Relaxed crystal structures

FeCoGaGe (F-43m), relaxed in r2SCAN:
{"group": "F-43m", "cell": {"a": 5.757}, "sites": [["Ge", "4b", 0.5, 0.5, 0.5], ["Co", "4c", 0.25, 0.25, 0.25], ["Fe", "4d", 0.75, 0.75, 0.75], ["Ga", "4a", 0, 0, 0]]}

CsCo2AsTe (I4mm), relaxed in r2SCAN:
{"group": "I4mm", "cell": {"a": 3.984, "c": 16.073}, "sites": [["Cs", "2a", 0, 0, 0], ["Co", "4b", 0, 0.5, 0.2678], ["As", "2a", 0, 0, 0.3495], ["Te", "2a", 0, 0, 0.6627]]}

MnCoGeSi (P21), relaxed in r2SCAN:
{"group": "P2_1", "cell": {"a": 4.611, "b": 4.557, "c": 4.591, "beta": 90.48}, "sites": [["Mn", "2a", 0.1288, 0.137, 0.8917], ["Co", "2a", 0.6468, 0.3706, 0.5998], ["Si", "2a", 0.8382, 0.8483, 0.5799], ["Ge", "2a", 0.347, 0.6535, 0.8984]]}
